Relaxed structures from a DFT study of CH3CHOH adsorbed on Rh(111) precovered with 6.0 Cl per nm²

They can include metastable forms and reference structures, such as a clean host or a free molecule. Learned potentials proposed many of the starting structures, and made any amorphous part.

A slab (C2Cl6H5ORh64), relaxed in rev-vdW-DF2 with the first 32 atoms held:
78
Lattice="10.7803 0 0 -5.3901 9.336 0 0 0 25" pbc="T T F"
Rh 0 1.556 6
Rh 2.695 1.556 6
Rh 5.39 1.556 6
Rh 8.085 1.556 6
Rh -1.347 3.89 6
Rh 1.347 3.89 6
Rh 4.043 3.89 6
Rh 6.738 3.89 6
Rh -2.695 6.224 6
Rh 0 6.224 6
Rh 2.695 6.224 6
Rh 5.39 6.224 6
Rh -4.043 8.558 6
Rh -1.348 8.558 6
Rh 1.348 8.558 6
Rh 4.043 8.558 6
Rh 1.347 0.778 8.2
Rh 4.043 0.778 8.2
Rh 6.738 0.778 8.2
Rh 9.433 0.778 8.2
Rh 0 3.112 8.2
Rh 2.695 3.112 8.2
Rh 5.39 3.112 8.2
Rh 8.085 3.112 8.2
Rh -1.347 5.446 8.2
Rh 1.347 5.446 8.2
Rh 4.043 5.446 8.2
Rh 6.738 5.446 8.2
Rh -2.695 7.78 8.2
Rh 0 7.78 8.2
Rh 2.695 7.78 8.2
Rh 5.39 7.78 8.2
Rh 2.688 0.009 10.416
Rh 5.38 0 10.356
Rh 10.773 0.008 10.419
Rh 1.352 2.336 10.369
Rh 4.042 2.334 10.371
Rh 9.423 2.326 10.373
Rh 6.731 2.351 10.365
Rh -2.686 4.671 10.364
Rh 0.014 4.685 10.373
Rh 2.683 4.675 10.398
Rh 5.371 4.668 10.37
Rh -4.051 7.02 10.374
Rh -1.363 7.005 10.374
Rh 1.356 7.012 10.398
Rh 4.053 6.99 10.384
Rh 2.696 9.329 10.353
Rh 5.383 1.574 12.515
Rh 8.095 1.572 12.524
Rh -1.358 3.896 12.52
Rh 6.739 3.879 12.519
Rh 1.346 3.953 12.537
Rh -2.693 6.227 12.514
Rh 5.371 6.218 12.528
Rh 1.347 8.566 12.498
Rh -0.012 1.547 12.551
Rh 2.722 1.553 12.555
Rh 4.028 3.896 12.563
Rh -0.006 6.238 12.569
Rh -1.368 8.543 12.562
Rh 4.035 8.545 12.553
Rh -4.057 8.592 12.6
Rh 2.711 6.261 12.698
Cl 6.77 0.88 14.402
Cl -0.102 3.144 14.415
Cl 6.729 5.342 14.407
Cl 3.431 2.691 14.549
Cl -0.767 7.309 14.556
C 2.884 6.954 14.682
O 3.717 8.136 14.653
H 1.871 7.328 14.891
Cl -4.131 8.753 14.92
H 4.647 7.987 14.987
H 4.315 5.533 15.524
C 3.324 5.96 15.724
H 2.599 5.137 15.774
H 3.345 6.458 16.711

A slab (C2Cl6H5ORh64), relaxed in rev-vdW-DF2 with the first 32 atoms held:
78
Lattice="10.7803 0 0 -5.3901 9.336 0 0 0 25" pbc="T T F"
Rh 0 1.556 6
Rh 2.695 1.556 6
Rh 5.39 1.556 6
Rh 8.085 1.556 6
Rh -1.347 3.89 6
Rh 1.347 3.89 6
Rh 4.043 3.89 6
Rh 6.738 3.89 6
Rh -2.695 6.224 6
Rh 0 6.224 6
Rh 2.695 6.224 6
Rh 5.39 6.224 6
Rh -4.043 8.558 6
Rh -1.348 8.558 6
Rh 1.348 8.558 6
Rh 4.043 8.558 6
Rh 1.347 0.778 8.2
Rh 4.043 0.778 8.2
Rh 6.738 0.778 8.2
Rh 9.433 0.778 8.2
Rh 0 3.112 8.2
Rh 2.695 3.112 8.2
Rh 5.39 3.112 8.2
Rh 8.085 3.112 8.2
Rh -1.347 5.446 8.2
Rh 1.347 5.446 8.2
Rh 4.043 5.446 8.2
Rh 6.738 5.446 8.2
Rh -2.695 7.78 8.2
Rh 0 7.78 8.2
Rh 2.695 7.78 8.2
Rh 5.39 7.78 8.2
Rh 5.389 0.015 10.363
Rh 10.774 0.004 10.358
Rh -1.351 2.339 10.361
Rh 1.338 2.335 10.385
Rh 4.031 2.327 10.388
Rh 6.739 2.345 10.403
Rh -2.689 4.666 10.37
Rh 0.006 4.689 10.373
Rh 2.702 4.656 10.418
Rh 5.379 4.663 10.37
Rh -4.05 7.014 10.378
Rh -1.35 7.003 10.372
Rh 1.361 6.999 10.377
Rh 4.052 7.003 10.405
Rh -2.682 9.332 10.364
Rh 2.672 9.33 10.374
Rh 2.68 1.541 12.537
Rh -0.017 1.56 12.5
Rh 8.051 1.57 12.544
Rh 6.76 3.88 12.527
Rh -2.679 6.239 12.523
Rh 0.003 6.227 12.525
Rh 5.379 6.253 12.544
Rh 4.028 8.538 12.54
Rh -4.023 8.56 12.547
Rh -1.346 8.582 12.518
Rh 1.343 8.591 12.538
Rh -1.339 3.91 12.556
Rh 1.341 3.908 12.571
Rh 4.024 3.851 12.572
Rh 2.725 6.218 12.575
Rh 5.393 1.609 12.66
Cl 9.282 0.709 14.416
Cl 6.809 5.506 14.44
Cl -0.016 7.839 14.416
Cl 1.941 0.414 14.547
Cl -0.004 3.947 14.545
C 5.037 2.072 14.676
O 4.272 3.309 14.691
Cl 3.132 6.292 14.841
H 4.317 1.29 14.956
H 4.798 4.045 15.079
H 6.985 2.823 15.342
C 6.206 2.103 15.627
H 6.664 1.106 15.675
H 5.846 2.359 16.642

A slab (C2Cl6H5ORh64), relaxed in rev-vdW-DF2 with the first 32 atoms held:
78
Lattice="10.7803 0 0 -5.3901 9.336 0 0 0 25" pbc="T T F"
Rh 0 1.556 6
Rh 2.695 1.556 6
Rh 5.39 1.556 6
Rh 8.085 1.556 6
Rh -1.347 3.89 6
Rh 1.347 3.89 6
Rh 4.043 3.89 6
Rh 6.738 3.89 6
Rh -2.695 6.224 6
Rh 0 6.224 6
Rh 2.695 6.224 6
Rh 5.39 6.224 6
Rh -4.043 8.558 6
Rh -1.348 8.558 6
Rh 1.348 8.558 6
Rh 4.043 8.558 6
Rh 1.347 0.778 8.2
Rh 4.043 0.778 8.2
Rh 6.738 0.778 8.2
Rh 9.433 0.778 8.2
Rh 0 3.112 8.2
Rh 2.695 3.112 8.2
Rh 5.39 3.112 8.2
Rh 8.085 3.112 8.2
Rh -1.347 5.446 8.2
Rh 1.347 5.446 8.2
Rh 4.043 5.446 8.2
Rh 6.738 5.446 8.2
Rh -2.695 7.78 8.2
Rh 0 7.78 8.2
Rh 2.695 7.78 8.2
Rh 5.39 7.78 8.2
Rh 0.002 0.01 10.373
Rh 2.681 0.002 10.4
Rh 1.343 2.34 10.355
Rh 4.054 2.324 10.366
Rh 6.73 2.349 10.362
Rh 9.404 2.337 10.369
Rh -2.698 4.681 10.408
Rh -0.004 4.675 10.357
Rh 2.686 4.666 10.383
Rh 5.38 4.663 10.389
Rh -1.343 7.001 10.371
Rh 1.353 7.02 10.372
Rh 4.051 6.986 10.413
Rh 6.734 7 10.38
Rh -0.01 9.333 10.38
Rh 2.702 9.334 10.372
Rh -0.02 1.559 12.517
Rh 5.386 1.575 12.523
Rh 8.075 1.59 12.534
Rh -1.381 3.904 12.54
Rh 1.335 3.896 12.497
Rh 4.028 3.874 12.54
Rh -2.659 6.23 12.547
Rh 0.023 6.244 12.547
Rh -1.356 8.557 12.55
Rh 1.36 8.559 12.523
Rh 2.717 1.55 12.55
Rh 2.698 6.237 12.568
Rh 5.381 6.177 12.572
Rh -4.079 8.6 12.555
Rh 4.052 8.563 12.55
Rh 6.741 3.939 12.654
Cl 6.766 0.806 14.424
Cl -0.132 3.093 14.414
Cl 3.302 2.721 14.55
Cl 1.411 6.28 14.553
Cl -2.109 7.5 14.574
Cl 5.284 8.726 14.577
C 6.395 4.37 14.677
O 5.736 5.663 14.712
H 5.61 3.646 14.93
H 6.376 6.354 15
H -2.408 4.962 15.409
C 7.543 4.284 15.649
H 7.934 3.258 15.665
H 7.174 4.521 16.664
